Relaxed crystal structures

MoO3 (P21), relaxed in r2SCAN+U:
{"group": "P2_1", "cell": {"a": 7.294, "b": 7.755, "c": 7.305, "beta": 119.25}, "sites": [["Mo", "2a", 0.5404, 0.034, 0.0081], ["Mo", "2a", -0.0007, 0.034, 0.5375], ["Mo", "2a", 0.4654, 0.9644, 0.4704], ["O", "2a", 0.2118, 0.0239, 0.4282], ["O", "2a", 0.5755, 0.0185, 0.7842], ["O", "2a", 0.2143, 1.0232, 0.7943], ["O", "2a", 0.7848, 0.9735, 0.5762], ["O", "2a", 0.428, 0.9778, 0.2111], ["O", "2a", 0.7952, -0.0117, 0.2154], ["O", "2a", 0.5209, 0.2544, 0.0344], ["O", "2a", -0.0384, 0.254, 0.4926], ["O", "2a", 0.5307, 0.2447, 0.4882]]}

Mo2O4(P2O7) (Pc), relaxed in r2SCAN+U:
{"group": "Pn", "cell": {"a": 6.361, "b": 7.641, "c": 8.464, "beta": 91.09}, "sites": [["Mo", "2a", 0.0021, 0.9712, 0.976], ["Mo", "2a", 0, 0.4615, 0.973], ["P", "2a", 0.4974, 0.9526, 0.8935], ["P", "2a", 0.4976, 0.5458, 0.8873], ["O", "2a", 0.0202, 0.7427, -0.0337], ["O", "2a", 0.9869, 0.2434, 1.0342], ["O", "2a", 0.9829, 1.0275, 0.786], ["O", "2a", 0.9859, 0.4401, 0.7772], ["O", "2a", 0.3087, 1.015, 0.9874], ["O", "2a", 0.3094, 0.4801, 0.9813], ["O", "2a", 0.6922, 0.9769, -0.0005], ["O", "2a", 0.6958, 0.5173, -0.0106], ["O", "2a", 0.4623, 0.7495, 0.8706], ["O", "2a", 0.5125, 1.0335, 0.7329], ["O", "2a", 0.5094, 0.4702, 0.7252]]}

Mo2O4(P2O7) (Fmm2), relaxed in r2SCAN:
{"group": "Fmm2", "cell": {"a": 6.294, "b": 15.636, "c": 8.353}, "sites": [["Mo", "8c", 0, 0.1134, 0], ["P", "8c", 0, 0.1649, 0.4277], ["O", "4a", 0, 0, 0.0751], ["O", "8c", 0, 0.087, 0.8074], ["O", "8c", 0, 0.146, 0.252], ["O", "8c", 0, 0.2395, 0.9622], ["O", "16e", 0.1944, 0.125, 0.5141]]}

Mo2O4(P2O7) (Cm), relaxed in r2SCAN+U:
{"group": "Cm", "cell": {"a": 8.329, "b": 6.292, "c": 15.615, "beta": 98.8}, "sites": [["Mo", "2a", 0.9885, 0, 0.8868], ["Mo", "2a", 0.0309, 0, 0.1165], ["Mo", "2a", 0.6167, 0, 0.3929], ["Mo", "2a", 0.4805, 0, 0.6096], ["P", "2a", 0.5444, 0, 0.8319], ["P", "2a", 0.62, 0, 0.1675], ["P", "2a", 0.1702, 0, 0.3386], ["P", "2a", 0.9254, 0, 0.6641], ["O", "2a", 0.9336, 0, -0.0012], ["O", "2a", 0.5468, 0, 0.5003], ["O", "2a", 1.0006, 0, 0.7598], ["O", "2a", 0.1883, 0, 0.9179], ["O", "2a", 0.726, 0, 0.8462], ["O", "4b", 0.9724, 0.3062, 0.8742], ["O", "2a", 0.0918, 0, 0.2438], ["O", "2a", 0.2199, 0, 0.0946], ["O", "2a", 0.7859, 0, 0.1417], ["O", "4b", 0.0192, 0.306, 0.1295], ["O", "2a", 0.6295, 0, 0.2661], ["O", "2a", 0.8154, 0, 0.4284], ["O", "2a", 0.3515, 0, 0.3487], ["O", "4b", 0.1008, 0.1947, 0.3816], ["O", "2a", 0.4697, 0, 0.7357], ["O", "2a", 0.2814, 0, 0.5751], ["O", "2a", 0.7438, 0, 0.6506], ["O", "4b", -0.0034, 0.1943, 0.6215]]}

Mo2O4(P2O7) (Fmm2), relaxed in r2SCAN+U:
{"group": "Fmm2", "cell": {"a": 6.3, "b": 46.857, "c": 8.348}, "sites": [["Mo", "8c", 0, 0.0378, 0.986], ["Mo", "8c", 0, 0.1288, 0.4178], ["Mo", "8c", 0, 0.2045, 0.4158], ["P", "8c", 0, 0.055, 0.4139], ["P", "8c", 0, 0.1117, 0.99], ["P", "8c", 0, 0.2215, 0.9877], ["O", "4a", 0, 0, 0.0624], ["O", "8c", 0, 0.1666, 0.341], ["O", "8c", 0, 0.0799, 0.9483], ["O", "8c", 0, 0.0292, 0.7931], ["O", "8c", 0, 0.0493, 0.2373], ["O", "16e", 0.3059, 0.0414, -0.0011], ["O", "8c", 0, 0.0867, 0.4555], ["O", "8c", 0, 0.1375, 0.6107], ["O", "8c", 0, 0.1173, 0.1666], ["O", "16e", 0.3059, 0.1252, 0.405], ["O", "8c", 0, 0.2465, 0.453], ["O", "8c", 0, 0.1958, 0.6085], ["O", "8c", 0, 0.2153, 0.1637], ["O", "16e", 0.3057, 0.2082, 0.4017]]}

Mo2O4(P2O7) (Cc), relaxed in r2SCAN+U:
{"group": "Cc", "cell": {"a": 6.352, "b": 8.487, "c": 15.185, "beta": 90.05}, "sites": [["Mo", "4a", 0, 0.0065, 0.862], ["Mo", "4a", 0.0005, 0.0011, 0.1088], ["P", "4a", 0.4948, 0.9236, 0.8995], ["P", "4a", 0.4932, 0.9162, 0.1046], ["O", "4a", 0.0214, 0.0643, 0.9991], ["O", "4a", 0.9788, -0.0072, 0.2471], ["O", "4a", 1.0038, 0.8156, 0.8878], ["O", "4a", 0.9946, 0.8066, 0.0929], ["O", "4a", 0.0038, 0.2629, 0.8591], ["O", "4a", 0.0056, 0.254, 0.142], ["O", "4a", 0.3036, 0.0105, 0.1383], ["O", "4a", 0.3097, 0.0234, 0.866], ["O", "4a", 0.6897, 0.0172, 0.1188], ["O", "4a", 0.6932, 0.0226, 0.887], ["O", "4a", 0.4552, 0.9032, 0.0015]]}

Mo2O4(P2O7) (Pc), relaxed in r2SCAN+U:
{"group": "Pc", "cell": {"a": 5.205, "b": 9.704, "c": 9.712, "beta": 120.72}, "sites": [["Mo", "2a", 0.996, 0.3222, 0.825], ["Mo", "2a", 0.0673, 0.1629, 0.1826], ["P", "2a", 0.6526, 0.4415, 0.0227], ["P", "2a", 0.665, 0.0352, 0.803], ["O", "2a", 0.1284, 0.2432, 0.0296], ["O", "2a", 0.7338, 0.4417, 0.8943], ["O", "2a", 0.7521, 0.0416, 0.9763], ["O", "2a", 0.6898, 0.18, 0.7416], ["O", "2a", 0.7551, 0.3074, 0.1227], ["O", "2a", 0.2238, 0.2358, 0.7829], ["O", "2a", 0.3329, 0.2409, 0.3471], ["O", "2a", 0.8061, 0.5644, 0.1383], ["O", "2a", 0.3141, 0.4612, 0.9509], ["O", "2a", 0.8801, 0.939, 0.7811], ["O", "2a", 0.3415, 0.9858, 0.697]]}

Mo2O4(P2O7) (Cm), relaxed in r2SCAN+U:
{"group": "Cm", "cell": {"a": 6.331, "b": 30.126, "c": 5.363, "beta": 128.04}, "sites": [["Mo", "4b", 0.985, 0.0603, 0.969], ["Mo", "4b", 0.0449, 0.1798, 0.1504], ["P", "4b", 0.3937, 0.0507, 0.8034], ["P", "4b", 0.6148, 0.2058, 0.2952], ["O", "2a", 0.0839, 0, 0.0937], ["O", "2a", 0.3137, 0, 0.766], ["O", "4b", 0.9535, 0.1225, 0.9784], ["O", "4b", 0.7717, 0.0501, 0.5821], ["O", "4b", 0.255, 0.0701, 0.482], ["O", "4b", 0.2984, 0.0703, -0.0169], ["O", "4b", 0.699, 0.0537, 0.0177], ["O", "4b", 0.081, 0.2445, 0.2191], ["O", "4b", 0.2544, 0.1652, 0.5289], ["O", "4b", 0.7807, 0.1977, 0.6439], ["O", "4b", 0.3296, 0.1855, 0.1101], ["O", "4b", 0.7345, 0.1846, 0.1431]]}
